Relaxed structures from a DFT study of the aqueous equilibrium [Co(NH3)(H2O)5]²⁺ ⇌ [Co(NH3)(OH)(H2O)4]⁺ + H⁺

They can include metastable forms and fragments. Learned potentials proposed many of the starting structures.

A dissolved species (1 Co, 13 H, 1 N and 5 O atoms, charge +2, quartet), relaxed in B3LYP-D4 in a continuum of water:
20
pbc="F F F"
Co -0.06 0.023 0.029
N -0.948 -1.679 0.901
H -0.405 -2.051 1.685
H -1.067 -2.448 0.235
H -1.881 -1.47 1.268
O -1.894 0.735 -0.783
O -0.373 1.221 1.762
O 0.943 1.676 -0.895
O 0.24 -1.091 -1.788
O 1.835 -0.577 0.855
H -1.901 1.664 -1.066
H -2.237 0.23 -1.538
H -0.288 2.181 1.64
H 0.193 1.006 2.521
H 0.441 2.141 -1.584
H 1.258 2.369 -0.292
H 0.762 -1.906 -1.703
H 0.658 -0.593 -2.509
H 2.572 0.026 0.669
H 2.152 -1.457 0.594

A dissolved species (1 Co, 11 H, 1 N and 4 O atoms, charge +2, quartet), relaxed in B3LYP-D4 in a continuum of water:
17
pbc="F F F"
Co 0.034 -0.019 0.01
N 1.295 -1.575 -0.502
H 1.701 -1.455 -1.435
H 2.082 -1.664 0.148
H 0.817 -2.48 -0.506
O -1.318 1.609 0.545
O 1.466 1.461 -0.025
O -0.467 -0.692 1.891
O -1.29 -0.245 -1.55
H -1.052 2.113 1.331
H -2.197 0.089 -1.453
H -0.373 -1.641 2.08
H 1.188 2.39 -0.078
H -1.444 2.276 -0.15
H -1.361 -1.117 -1.973
H -1.313 -0.417 2.281
H 2.232 1.365 -0.614

A dissolved species (1 Co, 13 H, 1 N and 5 O atoms, charge +2, quartet), relaxed in B3LYP-D4 in a continuum of water:
20
pbc="F F F"
Co 0.024 -0.032 0.03
N -2.021 0.035 -0.481
H -2.296 -0.721 -1.114
H -2.618 -0.049 0.347
H -2.284 0.912 -0.938
O -0.111 -1.777 1.256
O 2.125 -0.061 0.442
O 0.368 -1.384 -1.604
O -0.256 1.23 1.723
O 0.364 1.716 -1.178
H 0.077 1.649 -2.104
H -0.196 -1.61 2.209
H -0.488 2.152 1.523
H 2.443 -0.859 0.895
H 0.2 -1.026 -2.49
H 1.262 -1.76 -1.644
H 1.288 2.011 -1.217
H -0.83 -2.39 1.035
H 0.489 1.278 2.343
H 2.46 0.684 0.967

A dissolved species (1 Co, 13 H, 1 N and 5 O atoms, charge +2, quartet), relaxed in B3LYP-D4 in a continuum of water:
20
pbc="F F F"
Co 0.055 0.074 -0.024
N 0.341 -1.569 1.272
H 1.293 -1.612 1.644
H -0.285 -1.523 2.081
H 0.161 -2.469 0.819
O 2.181 0.161 -0.327
O 0.351 1.561 1.485
O -0.182 1.717 -1.376
O -2.049 0.094 0.304
O -0.181 -1.198 -1.735
H -1.045 1.786 -1.815
H -2.538 -0.69 0.002
H 2.578 -0.622 -0.741
H 0.027 -2.141 -1.631
H 0.873 1.287 2.257
H -1.055 -1.171 -2.157
H -2.53 0.856 -0.058
H -0.46 1.954 1.847
H 2.484 0.915 -0.859
H -0.02 2.591 -0.986

A dissolved species (1 Co, 11 H, 1 N and 4 O atoms, charge +2, quartet), relaxed in B3LYP-D4 in a continuum of water:
17
pbc="F F F"
Co -0.034 -0.046 0.035
N 0.086 -2.061 -0.41
H -0.8 -2.436 -0.761
H 0.341 -2.625 0.406
H 0.79 -2.255 -1.129
O -0.136 2.074 0.537
O -0.644 0.571 -1.833
O 1.884 0.138 0.749
O -1.558 -0.164 1.416
H -1.004 2.484 0.392
H 0.493 2.637 0.056
H -0.53 1.502 -2.086
H -0.401 0.04 -2.61
H 2.585 -0.416 0.366
H 2.276 1.013 0.905
H -1.688 -1 1.893
H -1.66 0.545 2.073

A dissolved species (1 Co, 11 H, 1 N and 4 O atoms, charge +2, quartet), relaxed in B3LYP-D4 in a continuum of water:
17
pbc="F F F"
Co -0.027 -0.081 0.023
N 1.521 -1.435 0.241
H 2.201 -1.375 -0.523
H 1.188 -2.404 0.26
H 2.044 -1.288 1.109
O -1.112 -0.692 1.664
O -0.74 -0.809 -1.763
O -1.686 1.318 -0.199
O 1.126 1.618 0.163
H 2.065 1.578 -0.086
H -1.78 1.953 0.529
H -1.802 -0.119 2.038
H -1.37 -0.292 -2.292
H -1.657 1.859 -1.004
H -0.116 -1.21 -2.39
H -0.636 -1.079 2.417
H 0.781 2.457 -0.185

A dissolved species (1 Co, 13 H, 1 N and 5 O atoms, charge +2, quartet), relaxed in B3LYP-D4 in a continuum of water:
20
pbc="F F F"
Co 0.101 -0.096 0.011
N 1.607 1.039 0.952
H 1.311 1.41 1.859
H 1.906 1.84 0.389
H 2.447 0.48 1.129
O -1.435 -1.246 -0.956
O -0.241 1.526 -1.365
O 1.446 -0.948 -1.397
O -1.338 0.679 1.411
O 0.36 -1.769 1.298
H -1.666 -0.965 -1.856
H -2.278 -1.302 -0.478
H -0.518 2.365 -0.963
H -0.895 1.346 -2.059
H 1.808 -0.336 -2.058
H 1.106 -1.705 -1.902
H -2.213 0.259 1.384
H -1.509 1.633 1.359
H 0.098 -1.628 2.222
H -0.096 -2.58 1.02

A dissolved species (1 Co, 11 H, 1 N and 4 O atoms, charge +2, quartet), relaxed in B3LYP-D4 in a continuum of water:
17
pbc="F F F"
Co 0.012 -0.033 0.022
N -0.745 -1.709 0.966
H -0.924 -2.478 0.312
H -0.107 -2.074 1.679
H -1.633 -1.518 1.44
O -1.593 0.296 -1.223
O 0.806 1.719 -1.006
O 0.214 1.117 1.72
O 1.757 -0.889 -0.658
H -2.152 -0.457 -1.476
H -1.472 0.832 -2.024
H 0.248 2.511 -0.941
H 1.683 2.003 -0.704
H 0.314 2.079 1.629
H -0.397 0.971 2.462
H 1.789 -1.855 -0.759
H 2.201 -0.516 -1.438

A dissolved species (1 Co, 13 H, 1 N and 5 O atoms, charge +2, quartet), relaxed in B3LYP-D4 in a continuum of water:
20
pbc="F F F"
Co -0.038 -0.087 -0.039
N 1.934 -0.72 0.361
H 2.26 -0.444 1.291
H 2.014 -1.74 0.318
H 2.612 -0.349 -0.31
O 0.724 1.354 -1.443
O -0.268 -1.438 -1.667
O -2.063 0.509 -0.447
O 0.007 1.4 1.508
O -0.879 -1.507 1.305
H 0.051 1.848 -1.94
H 1.324 2.027 -1.083
H -1.179 -1.579 -1.972
H 0.241 -1.214 -2.463
H -2.454 1.107 0.211
H -2.208 0.941 -1.305
H -0.493 1.183 2.312
H 0.879 1.695 1.816
H -0.617 -1.429 2.237
H -1.849 -1.557 1.31

A dissolved species (1 Co, 13 H, 1 N and 5 O atoms, charge +2, quartet), relaxed in B3LYP-D4 in a continuum of water:
20
pbc="F F F"
Co -0.095 0.023 0.015
N 0.602 -1.636 -1.088
H 0.199 -2.512 -0.745
H 1.619 -1.745 -1.034
H 0.366 -1.577 -2.082
O 1.892 0.77 0.334
O -0.826 1.681 1.168
O -2.167 -0.42 -0.248
O -0.019 -1.038 1.859
O -0.231 1.158 -1.805
H 2.238 0.659 1.235
H 2.592 0.445 -0.254
H -1.44 2.275 0.706
H -0.139 2.259 1.538
H -2.631 -0.736 0.545
H -2.383 -1.061 -0.945
H -0.402 -0.573 2.621
H 0.861 -1.329 2.147
H -0.647 2.03 -1.71
H 0.614 1.325 -2.254

A dissolved species with 12 outer waters (1 Co, 37 H, 1 N and 17 O atoms, charge +2, quartet), relaxed in B3LYP-D4 in a continuum of water:
56
pbc="F F F"
Co 0.711 0.201 0.09
N 1.661 -1.151 1.427
H 2.537 -1.525 1.056
H 1.889 -0.711 2.321
H 1.052 -1.948 1.631
O 2.439 0.043 -1.204
O 1.58 1.98 0.904
O -0.32 1.403 -1.411
O -0.949 0.455 1.413
O -0.227 -1.531 -0.831
H -1.164 0.958 -1.657
H -1.841 0.129 1.142
H 2.418 -0.848 -1.638
H -0.489 -2.198 -0.14
H 2.344 1.805 1.52
H -1.052 -1.265 -1.297
H -1.059 1.405 1.64
H 0.906 2.486 1.412
H 2.384 0.702 -1.938
H -0.547 2.331 -1.16
O -0.61 4.046 -0.73
H 0.354 4.202 -0.905
H -1.1 4.685 -1.268
O -0.716 3.168 1.832
H -0.895 3.797 2.546
H -0.822 3.658 0.982
O 1.816 1.961 -3.038
H 0.903 1.767 -2.722
H 1.806 1.854 -4.001
O -3.421 -0.472 0.675
H -3.524 -1.386 1.046
H -4.177 0.039 1
O 3.751 1.458 2.393
H 4.214 0.945 1.68
H 3.588 0.819 3.103
O 2.1 3.931 -1.034
H 2.058 3.248 -0.327
H 2.134 3.4 -1.856
O -4.982 -4.692 0.148
H -5.937 -4.532 0.214
H -4.875 -5.628 0.381
O -2.438 -0.271 -1.833
H -3.04 -0.441 -2.572
H -2.97 -0.339 -1.001
O 4.807 0.229 0.21
H 5.143 -0.674 0.315
H 3.984 0.136 -0.329
O -0.788 -3.24 1.152
H -1.753 -3.219 1.365
H -0.592 -4.166 0.946
O -3.475 -2.999 1.655
H -4.05 -3.63 1.15
H -3.742 -3.082 2.583
O 1.994 -2.458 -2.141
H 1.896 -2.562 -3.1
H 1.086 -2.277 -1.801

A dissolved species (1 Co, 12 H, 1 N and 5 O atoms, charge +1, quartet), relaxed in B3LYP-D4 in a continuum of water:
19
pbc="F F F"
Co -0.094 0.186 -0.165
N 0.646 -0.69 1.639
H 0.083 -0.446 2.457
H 0.669 -1.712 1.597
H 1.603 -0.391 1.843
O -0.868 1.874 1.024
O -0.896 0.848 -1.819
O 1.793 1.3 -0.401
O -2.002 -0.859 0.318
O 0.955 -1.483 -1.204
H -1.664 1.64 1.529
H -1.139 2.617 0.461
H -0.268 0.861 -2.555
H 1.721 2.023 -1.045
H 2.512 0.74 -0.735
H -1.912 -1.797 0.55
H -2.59 -0.851 -0.455
H 0.738 -1.489 -2.15
H 0.716 -2.37 -0.89

A dissolved species (1 Co, 10 H, 1 N and 4 O atoms, charge +1, quartet), relaxed in B3LYP-D4 in a continuum of water:
16
pbc="F F F"
Co -0.367 0.003 -0.168
N 1.312 0.188 -1.383
H 1.058 0.292 -2.37
H 1.864 1.017 -1.143
H 1.945 -0.614 -1.325
O 0.483 -2.033 0.407
O -1.999 -0.855 -0.64
O 0.176 0.529 1.772
O -1.11 1.977 -0.602
H -1.999 -1.817 -0.535
H -0.113 -2.533 0.988
H -0.56 2.713 -0.29
H 0.381 -0.186 2.396
H -0.397 1.152 2.249
H -1.997 2.158 -0.249
H 1.323 -1.993 0.892

A dissolved species (1 Co, 8 H, 1 N and 3 O atoms, charge +1, quartet), relaxed in B3LYP-D4 in a continuum of water:
13
pbc="F F F"
Co -0.108 -0.413 0.126
N 0.541 1.112 1.335
H 0.591 2.005 0.834
H -0.076 1.263 2.139
H 1.477 0.937 1.711
O -1.948 0.248 -0.573
O -0.459 -2.139 0.788
O 1.081 -0.258 -1.547
H 0.826 -0.798 -2.315
H 0.331 -2.65 1.015
H -2.24 -0.12 -1.424
H -2.052 1.211 -0.658
H 2.036 -0.399 -1.43

A dissolved species (1 Co, 10 H, 1 N and 4 O atoms, charge +1, quartet), relaxed in B3LYP-D4 in a continuum of water:
16
pbc="F F F"
Co 0.228 -0.276 0.163
N -0.55 0.297 -1.68
H -0.438 1.292 -1.89
H -1.553 0.094 -1.743
H -0.107 -0.217 -2.448
O -1.143 0.265 1.632
O -0.558 -2.281 0.204
O 0.868 1.89 0.512
O 2.022 -0.863 0.402
H 0.541 2.551 -0.118
H -1.367 -0.388 2.316
H 2.693 -0.169 0.457
H -0.041 -2.916 -0.318
H 1.831 2.011 0.519
H -0.953 1.095 2.098
H -1.473 -2.385 -0.105

A dissolved species (1 Co, 10 H, 1 N and 4 O atoms, charge +1, quartet), relaxed in B3LYP-D4 in a continuum of water:
16
pbc="F F F"
Co -0.303 0.321 0.135
N 0.314 -1.189 1.439
H 1.031 -1.81 1.054
H -0.47 -1.783 1.725
H 0.702 -0.792 2.3
O 1.165 -0.661 -1.297
O 1.072 1.884 -0.219
O -1.678 1.3 1.068
O -1.637 -0.185 -1.432
H 1.199 -0.23 -2.166
H 0.959 -1.59 -1.49
H 1.03 2.62 0.413
H 2.012 1.656 -0.304
H -1.377 1.693 1.899
H -2.572 -0.248 -1.177
H -1.447 -0.985 -1.948

A dissolved species (1 Co, 12 H, 1 N and 5 O atoms, charge +1, quartet), relaxed in B3LYP-D4 in a continuum of water:
19
pbc="F F F"
Co -0.021 -0.229 -0.034
N 1.795 0.574 0.769
H 1.652 1.079 1.648
H 2.251 1.23 0.129
H 2.477 -0.162 0.963
O 0.488 -2.11 -0.177
O 0.484 0.27 -2.115
O -2.046 -0.727 -0.797
O -0.903 1.787 0.016
O -0.805 -0.351 2.04
H -0.604 2.359 0.74
H -1.543 -0.977 2.116
H 0.925 -2.432 0.624
H -2.065 -1.617 -1.183
H -0.156 -0.097 -2.746
H -2.375 -0.141 -1.497
H -0.742 2.297 -0.794
H -0.151 -0.66 2.686
H 1.341 -0.094 -2.391

A dissolved species (1 Co, 10 H, 1 N and 4 O atoms, charge +1, quartet), relaxed in B3LYP-D4 in a continuum of water:
16
pbc="F F F"
Co 0.107 0.292 0.275
N 0.761 -0.628 -1.474
H 1.62 -0.199 -1.833
H 0.98 -1.617 -1.319
H 0.075 -0.594 -2.232
O 0.259 2.163 0.593
O -1.039 -1.085 1.333
O -1.902 0.661 -0.746
O 1.794 -0.194 1.52
H -0.418 2.711 0.173
H -2.005 -1.016 1.254
H -0.853 -1.195 2.28
H -1.892 1.479 -1.267
H -2.176 -0.027 -1.373
H 2.117 -1.108 1.46
H 2.574 0.361 1.358

A dissolved species (1 Co, 12 H, 1 N and 5 O atoms, charge +1, quartet), relaxed in B3LYP-D4 in a continuum of water:
19
pbc="F F F"
Co 0.198 0.023 -0.144
N -0.92 -1.758 0.273
H -0.711 -2.152 1.194
H -1.933 -1.611 0.246
H -0.714 -2.492 -0.409
O 1.393 0.055 1.712
O 1.014 2.053 -0.506
O 1.649 -0.767 -1.188
O -1.182 0.374 -1.85
O -1.257 1.161 1.034
H 1.047 -0.52 2.413
H 2.293 -0.269 1.548
H 1.236 2.537 0.306
H 1.845 2.007 -1.005
H 1.324 -1.396 -1.848
H -1.385 -0.426 -2.361
H -0.806 0.992 -2.498
H -2.135 0.77 1.166
H -0.955 1.419 1.919

A dissolved species (1 Co, 12 H, 1 N and 5 O atoms, charge +1, quartet), relaxed in B3LYP-D4 in a continuum of water:
19
pbc="F F F"
Co -0.092 -0.083 0.232
N 0.772 1.204 -1.239
H 0.787 0.782 -2.171
H 1.744 1.432 -1.013
H 0.278 2.095 -1.333
O -0.52 1.688 1.472
O 0.638 -1.761 -1.044
O -1.035 -1.298 1.435
O -2.026 0.341 -0.795
O 1.858 -0.236 1.244
H -0.755 1.443 2.381
H -1.283 2.192 1.145
H 0.401 -1.693 -1.982
H 0.245 -2.599 -0.75
H -0.511 -2.079 1.661
H -2.701 -0.293 -0.505
H -2.014 0.267 -1.762
H 2.429 -0.913 0.846
H 1.783 -0.49 2.178
